Relaxed structures from a DFT study of the reaction SiH3CH3(g) → SiH3* + CH3* (dissociative adsorption; SiH3 goes to the Ge atom and CH3 to the Si atom) at neighbouring atoms of two dimers in one row (bare Si and bare Ge) on otherwise H-covered Si(001)-2×1

They can include metastable forms and reference structures, such as a clean host or a free molecule. Learned potentials proposed many of the starting structures, and made any amorphous part.

A slab (CGeH52Si112), relaxed in r2SCAN+rVV10 with the first 64 atoms held:
166
Lattice="15.3748 0 0 0 15.3748 0 0 0 27.5" pbc="T T F"
H 1.922 0.789 6
H 5.766 0.789 6
H 9.609 0.789 6
H 13.453 0.789 6
H 1.922 3.055 6
H 5.766 3.055 6
H 9.609 3.055 6
H 13.453 3.055 6
H 1.922 4.633 6
H 5.766 4.633 6
H 9.609 4.633 6
H 13.453 4.633 6
H 1.922 6.899 6
H 5.766 6.899 6
H 9.609 6.899 6
H 13.453 6.899 6
H 1.922 8.476 6
H 5.766 8.476 6
H 9.609 8.476 6
H 13.453 8.476 6
H 1.922 10.742 6
H 5.766 10.742 6
H 9.609 10.742 6
H 13.453 10.742 6
H 1.922 12.32 6
H 5.766 12.32 6
H 9.609 12.32 6
H 13.453 12.32 6
H 1.922 14.586 6
H 5.766 14.586 6
H 9.609 14.586 6
H 13.453 14.586 6
Si 1.922 1.922 6.968
Si 5.766 1.922 6.968
Si 9.609 1.922 6.968
Si 13.453 1.922 6.968
Si 1.922 5.766 6.968
Si 5.766 5.766 6.968
Si 9.609 5.766 6.968
Si 13.453 5.766 6.968
Si 1.922 9.609 6.968
Si 5.766 9.609 6.968
Si 9.609 9.609 6.968
Si 13.453 9.609 6.968
Si 1.922 13.453 6.968
Si 5.766 13.453 6.968
Si 9.609 13.453 6.968
Si 13.453 13.453 6.968
Si 0 1.922 8.327
Si 3.844 1.922 8.327
Si 7.687 1.922 8.327
Si 11.531 1.922 8.327
Si 0 5.766 8.327
Si 3.844 5.766 8.327
Si 7.687 5.766 8.327
Si 11.531 5.766 8.327
Si 0 9.609 8.327
Si 3.844 9.609 8.327
Si 7.687 9.609 8.327
Si 11.531 9.609 8.327
Si 0 13.453 8.327
Si 3.844 13.453 8.327
Si 7.687 13.453 8.327
Si 11.531 13.453 8.327
Si 3.881 0 9.687
Si 7.658 0 9.687
Si 11.563 0.001 9.685
Si 15.341 0 9.685
Si 3.871 3.842 9.679
Si 7.651 3.844 9.68
Si 11.566 3.844 9.681
Si 15.341 3.843 9.681
Si 3.878 7.689 9.683
Si 7.658 7.688 9.684
Si 11.567 7.688 9.682
Si 15.343 7.688 9.683
Si 3.877 11.532 9.684
Si 7.653 11.53 9.688
Si 11.557 11.528 9.69
Si 15.339 11.532 9.685
Si 1.919 3.84 10.957
Si 9.608 3.831 10.95
Si 1.923 7.69 10.958
Si 9.614 7.704 10.959
Si 1.921 11.534 10.956
Si 9.603 11.536 10.971
Si 1.923 15.372 10.957
Si 9.611 15.362 10.963
Si 5.759 3.833 11.114
Si 13.455 3.837 11.123
Si 5.769 7.701 11.123
Si 13.454 7.694 11.125
Si 5.761 11.542 11.128
Si 13.45 11.537 11.127
Si 5.77 15.366 11.132
Si 13.452 15.369 11.127
Si 1.921 1.918 12.273
Si 9.609 1.915 12.273
Si 1.918 5.764 12.268
Si 9.627 5.766 12.251
Si 1.922 9.612 12.274
Si 9.605 9.612 12.302
Si 1.924 13.452 12.277
Si 9.593 13.45 12.295
Si 5.766 1.92 12.525
Si 13.451 1.917 12.526
Si 5.74 5.763 12.497
Si 13.464 5.764 12.513
Si 5.775 9.62 12.529
Si 13.449 9.615 12.528
Si 5.796 13.453 12.548
Si 13.437 13.453 12.538
Si 7.772 5.713 13.717
Si 0.108 1.917 13.766
Si 3.735 1.917 13.766
Si 7.796 1.911 13.767
Si 11.42 1.908 13.768
Si 0.11 5.763 13.766
Si 3.728 5.76 13.763
Si 11.437 5.751 13.753
Si 0.107 9.615 13.765
Si 3.739 9.617 13.764
Si 11.428 9.667 13.784
Si 7.782 9.785 13.804
Si 7.814 13.38 13.81
Si 11.407 13.43 13.783
Si 0.104 13.452 13.764
Si 3.746 13.452 13.761
Si 8.476 7.732 14.655
Si 10.857 7.698 14.939
Si 0.716 3.84 14.985
Si 3.124 3.838 14.984
Si 8.419 3.834 14.982
Si 10.824 3.838 14.981
Si 0.715 7.69 14.979
Si 3.122 7.689 14.971
Si 0.718 11.534 14.988
Si 3.127 11.536 14.986
Si 10.744 11.545 15.036
Si 0.719 15.37 14.985
Si 3.127 15.369 14.985
Si 8.388 15.351 14.974
Si 10.798 15.363 14.985
Ge 8.257 11.576 15.417
H 7.841 7.459 16.268
H 0.185 0 16.38
H 3.661 0.001 16.379
H 7.868 0.013 16.375
H 11.334 0.009 16.379
H 0.183 3.844 16.38
H 3.661 3.849 16.378
H 7.869 3.882 16.371
H 11.349 3.859 16.379
H 0.193 7.685 16.379
H 3.648 7.676 16.371
H 11.204 7.659 16.392
H 0.184 11.529 16.382
H 3.664 11.529 16.381
H 11.455 11.532 16.355
H 5.953 9.664 16.851
H 9.017 9.264 17.413
Si 7.886 8.331 17.571
C 6.216 9.103 17.749
H 5.449 8.352 17.94
H 8.195 7.274 18.562
H 6.232 9.807 18.585

A slab (CGeH52Si112), relaxed in r2SCAN+rVV10 with the first 64 atoms held:
166
Lattice="15.3748 0 0 0 15.3748 0 0 0 27.5" pbc="T T F"
H 1.922 0.789 6
H 5.766 0.789 6
H 9.609 0.789 6
H 13.453 0.789 6
H 1.922 3.055 6
H 5.766 3.055 6
H 9.609 3.055 6
H 13.453 3.055 6
H 1.922 4.633 6
H 5.766 4.633 6
H 9.609 4.633 6
H 13.453 4.633 6
H 1.922 6.899 6
H 5.766 6.899 6
H 9.609 6.899 6
H 13.453 6.899 6
H 1.922 8.476 6
H 5.766 8.476 6
H 9.609 8.476 6
H 13.453 8.476 6
H 1.922 10.742 6
H 5.766 10.742 6
H 9.609 10.742 6
H 13.453 10.742 6
H 1.922 12.32 6
H 5.766 12.32 6
H 9.609 12.32 6
H 13.453 12.32 6
H 1.922 14.586 6
H 5.766 14.586 6
H 9.609 14.586 6
H 13.453 14.586 6
Si 1.922 1.922 6.968
Si 5.766 1.922 6.968
Si 9.609 1.922 6.968
Si 13.453 1.922 6.968
Si 1.922 5.766 6.968
Si 5.766 5.766 6.968
Si 9.609 5.766 6.968
Si 13.453 5.766 6.968
Si 1.922 9.609 6.968
Si 5.766 9.609 6.968
Si 9.609 9.609 6.968
Si 13.453 9.609 6.968
Si 1.922 13.453 6.968
Si 5.766 13.453 6.968
Si 9.609 13.453 6.968
Si 13.453 13.453 6.968
Si 0 1.922 8.327
Si 3.844 1.922 8.327
Si 7.687 1.922 8.327
Si 11.531 1.922 8.327
Si 0 5.766 8.327
Si 3.844 5.766 8.327
Si 7.687 5.766 8.327
Si 11.531 5.766 8.327
Si 0 9.609 8.327
Si 3.844 9.609 8.327
Si 7.687 9.609 8.327
Si 11.531 9.609 8.327
Si 0 13.453 8.327
Si 3.844 13.453 8.327
Si 7.687 13.453 8.327
Si 11.531 13.453 8.327
Si 3.882 -0.001 9.687
Si 7.658 0 9.687
Si 11.563 -0.001 9.685
Si 15.341 0 9.685
Si 3.871 3.843 9.68
Si 7.651 3.844 9.681
Si 11.565 3.845 9.683
Si 15.342 3.843 9.682
Si 3.878 7.688 9.683
Si 7.658 7.687 9.684
Si 11.567 7.686 9.682
Si 15.343 7.687 9.683
Si 3.876 11.533 9.682
Si 7.652 11.531 9.687
Si 11.558 11.53 9.688
Si 15.339 11.533 9.683
Si 1.921 3.842 10.959
Si 9.606 3.832 10.954
Si 1.923 7.691 10.958
Si 9.614 7.698 10.959
Si 1.92 11.536 10.954
Si 9.603 11.539 10.967
Si 1.923 15.373 10.957
Si 9.611 15.356 10.964
Si 5.759 3.835 11.118
Si 13.454 3.838 11.123
Si 5.769 7.698 11.124
Si 13.455 7.693 11.124
Si 5.76 11.545 11.125
Si 13.452 11.539 11.124
Si 5.771 15.362 11.133
Si 13.452 15.369 11.126
Si 1.922 1.92 12.274
Si 9.612 1.911 12.268
Si 1.92 5.767 12.271
Si 9.623 5.766 12.263
Si 1.921 9.615 12.27
Si 9.613 9.612 12.29
Si 9.589 13.446 12.302
Si 1.924 13.454 12.277
Si 5.765 1.918 12.522
Si 13.452 1.917 12.526
Si 5.742 5.764 12.506
Si 13.463 5.764 12.515
Si 5.77 9.621 12.52
Si 13.452 9.618 12.521
Si 13.436 13.454 12.537
Si 5.8 13.45 12.553
Si 7.77 5.715 13.743
Si 0.109 1.918 13.767
Si 3.736 1.918 13.766
Si 7.797 1.898 13.755
Si 11.422 1.905 13.766
Si 0.11 5.765 13.767
Si 3.728 5.766 13.772
Si 11.437 5.754 13.76
Si 0.107 9.619 13.761
Si 3.737 9.623 13.759
Si 11.434 9.673 13.774
Si 7.782 9.79 13.776
Si 7.814 13.364 13.827
Si 11.407 13.427 13.784
Si 0.104 13.454 13.763
Si 3.746 13.453 13.761
Si 8.485 7.751 14.642
Si 10.862 7.712 14.934
Si 0.715 3.841 14.985
Si 3.123 3.839 14.985
Si 8.423 3.812 14.976
Si 10.828 3.834 14.982
Si 0.71 7.695 14.976
Si 3.116 7.702 14.97
Si 0.718 11.536 14.986
Si 3.126 11.539 14.986
Si 10.747 11.54 15.036
Si 8.389 15.345 14.975
Si 0.719 15.371 14.986
Si 3.127 15.369 14.985
Si 10.799 15.361 14.985
Ge 8.258 11.537 15.422
H 7.882 7.959 16.278
H 0.185 0.001 16.38
H 3.661 0.002 16.38
H 7.87 0.024 16.376
H 11.335 0.011 16.38
H 0.183 3.846 16.381
H 3.659 3.846 16.381
H 7.873 3.818 16.366
H 11.346 3.849 16.383
H 0.187 7.691 16.375
H 3.63 7.71 16.373
H 11.203 7.689 16.389
H 0.181 11.529 16.379
H 3.662 11.528 16.38
H 11.458 11.521 16.353
H 5.981 5.693 16.6
H 8.989 6.073 17.341
C 6.187 6.204 17.542
Si 7.855 7.002 17.515
H 5.402 6.94 17.716
H 6.148 5.459 18.341
H 8.107 7.959 18.615

A slab (CGeH52Si112), relaxed in r2SCAN+rVV10 with the first 64 atoms held:
166
Lattice="15.3748 0 0 0 15.3748 0 0 0 27.5" pbc="T T F"
H 1.922 0.789 6
H 5.766 0.789 6
H 9.609 0.789 6
H 13.453 0.789 6
H 1.922 3.055 6
H 5.766 3.055 6
H 9.609 3.055 6
H 13.453 3.055 6
H 1.922 4.633 6
H 5.766 4.633 6
H 9.609 4.633 6
H 13.453 4.633 6
H 1.922 6.899 6
H 5.766 6.899 6
H 9.609 6.899 6
H 13.453 6.899 6
H 1.922 8.476 6
H 5.766 8.476 6
H 9.609 8.476 6
H 13.453 8.476 6
H 1.922 10.742 6
H 5.766 10.742 6
H 9.609 10.742 6
H 13.453 10.742 6
H 1.922 12.32 6
H 5.766 12.32 6
H 9.609 12.32 6
H 13.453 12.32 6
H 1.922 14.586 6
H 5.766 14.586 6
H 9.609 14.586 6
H 13.453 14.586 6
Si 1.922 1.922 6.968
Si 5.766 1.922 6.968
Si 9.609 1.922 6.968
Si 13.453 1.922 6.968
Si 1.922 5.766 6.968
Si 5.766 5.766 6.968
Si 9.609 5.766 6.968
Si 13.453 5.766 6.968
Si 1.922 9.609 6.968
Si 5.766 9.609 6.968
Si 9.609 9.609 6.968
Si 13.453 9.609 6.968
Si 1.922 13.453 6.968
Si 5.766 13.453 6.968
Si 9.609 13.453 6.968
Si 13.453 13.453 6.968
Si 0 1.922 8.327
Si 3.844 1.922 8.327
Si 7.687 1.922 8.327
Si 11.531 1.922 8.327
Si 0 5.766 8.327
Si 3.844 5.766 8.327
Si 7.687 5.766 8.327
Si 11.531 5.766 8.327
Si 0 9.609 8.327
Si 3.844 9.609 8.327
Si 7.687 9.609 8.327
Si 11.531 9.609 8.327
Si 0 13.453 8.327
Si 3.844 13.453 8.327
Si 7.687 13.453 8.327
Si 11.531 13.453 8.327
Si 3.883 -0.001 9.688
Si 7.657 0 9.688
Si 11.561 0 9.686
Si 15.341 0 9.685
Si 3.871 3.843 9.68
Si 7.65 3.844 9.682
Si 11.562 3.845 9.683
Si 15.341 3.843 9.682
Si 3.878 7.687 9.683
Si 7.658 7.687 9.684
Si 11.568 7.686 9.68
Si 15.343 7.687 9.682
Si 3.877 11.533 9.683
Si 7.652 11.531 9.687
Si 11.56 11.531 9.686
Si 15.34 11.532 9.684
Si 1.92 3.84 10.958
Si 9.604 3.834 10.957
Si 1.923 7.69 10.958
Si 9.615 7.7 10.956
Si 1.922 11.535 10.955
Si 9.607 11.543 10.963
Si 1.924 15.372 10.957
Si 9.609 15.358 10.967
Si 5.758 3.834 11.119
Si 13.452 3.836 11.121
Si 5.768 7.698 11.124
Si 13.455 7.693 11.122
Si 5.76 11.543 11.128
Si 13.452 11.539 11.123
Si 5.772 15.362 11.136
Si 13.451 15.368 11.125
Si 1.921 1.919 12.274
Si 9.609 1.914 12.273
Si 1.917 5.765 12.269
Si 9.62 5.771 12.263
Si 1.923 9.614 12.272
Si 9.618 9.616 12.281
Si 9.588 13.446 12.303
Si 1.924 13.453 12.278
Si 5.766 1.918 12.527
Si 13.451 1.917 12.525
Si 5.741 5.764 12.506
Si 13.46 5.763 12.511
Si 5.772 9.618 12.523
Si 13.451 9.617 12.52
Si 13.437 13.453 12.536
Si 5.801 13.449 12.556
Si 7.768 5.717 13.744
Si 0.107 1.916 13.766
Si 3.735 1.916 13.767
Si 7.797 1.902 13.767
Si 11.421 1.905 13.767
Si 0.105 5.761 13.763
Si 3.724 5.764 13.77
Si 11.436 5.755 13.757
Si 0.105 9.619 13.758
Si 3.738 9.619 13.764
Si 11.433 9.67 13.773
Si 7.793 9.78 13.766
Si 7.814 13.362 13.832
Si 11.408 13.428 13.783
Si 0.103 13.452 13.763
Si 3.746 13.451 13.762
Si 8.483 7.748 14.648
Si 10.865 7.708 14.938
Si 0.712 3.84 14.984
Si 3.12 3.837 14.985
Si 8.424 3.822 14.984
Si 10.829 3.836 14.981
Si 0.698 7.692 14.971
Si 3.101 7.696 14.969
Si 0.717 11.534 14.986
Si 3.125 11.536 14.988
Si 10.75 11.54 15.034
Si 8.39 15.343 14.979
Si 0.718 15.37 14.986
Si 3.126 15.368 14.986
Si 10.801 15.361 14.986
Ge 8.263 11.527 15.418
H 11.467 11.525 16.348
H 0.183 0 16.38
H 3.66 0.001 16.381
H 7.874 0.019 16.381
H 11.339 0.009 16.379
H 0.179 3.846 16.38
H 3.656 3.847 16.381
H 7.884 3.848 16.377
H 11.353 3.853 16.38
H 0.177 7.688 16.371
H 3.599 7.692 16.379
H 11.211 7.682 16.39
H 8.105 7.772 16.368
H 5.955 8.911 16.355
H 0.179 11.527 16.38
H 3.661 11.526 16.383
H 5.773 5.845 16.487
Si 6.774 7.993 17.171
C 6.053 6.309 17.435
H 6.758 5.654 17.947
H 5.149 6.39 18.044
H 7.278 8.635 18.404

A slab (CGeH52Si112), relaxed in r2SCAN+rVV10 with the first 64 atoms held:
166
Lattice="15.3748 0 0 0 15.3748 0 0 0 27.5" pbc="T T F"
H 1.922 0.789 6
H 5.766 0.789 6
H 9.609 0.789 6
H 13.453 0.789 6
H 1.922 3.055 6
H 5.766 3.055 6
H 9.609 3.055 6
H 13.453 3.055 6
H 1.922 4.633 6
H 5.766 4.633 6
H 9.609 4.633 6
H 13.453 4.633 6
H 1.922 6.899 6
H 5.766 6.899 6
H 9.609 6.899 6
H 13.453 6.899 6
H 1.922 8.476 6
H 5.766 8.476 6
H 9.609 8.476 6
H 13.453 8.476 6
H 1.922 10.742 6
H 5.766 10.742 6
H 9.609 10.742 6
H 13.453 10.742 6
H 1.922 12.32 6
H 5.766 12.32 6
H 9.609 12.32 6
H 13.453 12.32 6
H 1.922 14.586 6
H 5.766 14.586 6
H 9.609 14.586 6
H 13.453 14.586 6
Si 1.922 1.922 6.968
Si 5.766 1.922 6.968
Si 9.609 1.922 6.968
Si 13.453 1.922 6.968
Si 1.922 5.766 6.968
Si 5.766 5.766 6.968
Si 9.609 5.766 6.968
Si 13.453 5.766 6.968
Si 1.922 9.609 6.968
Si 5.766 9.609 6.968
Si 9.609 9.609 6.968
Si 13.453 9.609 6.968
Si 1.922 13.453 6.968
Si 5.766 13.453 6.968
Si 9.609 13.453 6.968
Si 13.453 13.453 6.968
Si 0 1.922 8.327
Si 3.844 1.922 8.327
Si 7.687 1.922 8.327
Si 11.531 1.922 8.327
Si 0 5.766 8.327
Si 3.844 5.766 8.327
Si 7.687 5.766 8.327
Si 11.531 5.766 8.327
Si 0 9.609 8.327
Si 3.844 9.609 8.327
Si 7.687 9.609 8.327
Si 11.531 9.609 8.327
Si 0 13.453 8.327
Si 3.844 13.453 8.327
Si 7.687 13.453 8.327
Si 11.531 13.453 8.327
Si 3.875 0.001 9.683
Si 7.656 -0.001 9.685
Si 11.566 0 9.682
Si 15.343 0.001 9.683
Si 3.875 3.843 9.682
Si 7.655 3.844 9.683
Si 11.567 3.843 9.68
Si 15.343 3.843 9.683
Si 3.875 7.687 9.682
Si 7.657 7.689 9.687
Si 11.56 7.688 9.687
Si 15.342 7.687 9.683
Si 3.876 11.531 9.684
Si 7.656 11.53 9.688
Si 11.56 11.53 9.687
Si 15.341 11.531 9.684
Si 1.922 0 10.958
Si 9.612 -0.001 10.957
Si 1.922 3.843 10.958
Si 9.613 3.842 10.951
Si 1.921 7.688 10.959
Si 9.607 7.696 10.971
Si 1.922 11.531 10.958
Si 9.607 11.529 10.97
Si 5.764 0.001 11.123
Si 13.455 0.001 11.122
Si 5.763 3.841 11.121
Si 13.454 3.842 11.122
Si 5.762 7.687 11.123
Si 13.453 7.686 11.124
Si 5.764 11.531 11.127
Si 13.452 11.532 11.126
Si 1.922 1.922 12.274
Si 9.611 1.923 12.269
Si 1.92 5.765 12.273
Si 9.614 5.764 12.269
Si 1.923 9.61 12.275
Si 9.618 9.615 12.307
Si 1.921 13.453 12.274
Si 9.612 13.451 12.28
Si 5.764 1.922 12.526
Si 13.453 1.922 12.526
Si 5.757 5.763 12.52
Si 13.453 5.762 12.523
Si 5.751 9.606 12.525
Si 13.457 9.608 12.525
Si 5.761 13.456 12.525
Si 13.454 13.457 12.524
Si 0.109 1.921 13.767
Si 3.734 1.921 13.768
Si 7.798 1.925 13.762
Si 11.421 1.922 13.765
Si 7.787 5.745 13.751
Si 0.107 5.763 13.765
Si 3.732 5.765 13.768
Si 11.425 5.763 13.763
Si 0.109 9.61 13.766
Si 3.73 9.61 13.776
Si 7.765 9.596 13.774
Si 11.444 9.613 13.785
Si 0.108 13.454 13.766
Si 3.733 13.453 13.769
Si 7.787 13.475 13.759
Si 11.428 13.455 13.77
Si 8.426 7.674 14.9
Si 0.717 0 14.987
Si 3.125 0 14.988
Si 8.403 0.01 14.984
Si 10.811 0.002 14.987
Si 0.716 3.843 14.986
Si 3.125 3.843 14.987
Si 8.405 3.84 14.984
Si 10.813 3.844 14.985
Si 0.711 7.686 14.983
Si 3.118 7.686 14.987
Si 10.821 7.684 14.983
Si 0.715 11.532 14.986
Si 3.124 11.533 14.993
Ge 8.394 11.532 15.026
Si 10.854 11.535 14.999
H 5.856 9.55 16.266
H 0.181 0 16.38
H 3.66 0.001 16.382
H 7.864 0.01 16.376
H 11.345 0.007 16.381
H 0.181 3.844 16.38
H 3.66 3.846 16.381
H 7.864 3.845 16.377
H 11.347 3.844 16.38
H 0.176 7.685 16.378
H 3.64 7.68 16.385
H 11.329 7.668 16.386
H 0.177 11.531 16.379
H 3.654 11.536 16.388
H 11.401 11.547 16.388
H 8.031 9.485 17.294
H 6.404 6.848 17.491
Si 6.571 9.318 17.551
C 6.193 7.621 18.233
H 5.142 7.541 18.516
H 6.147 10.371 18.511
H 6.798 7.415 19.118
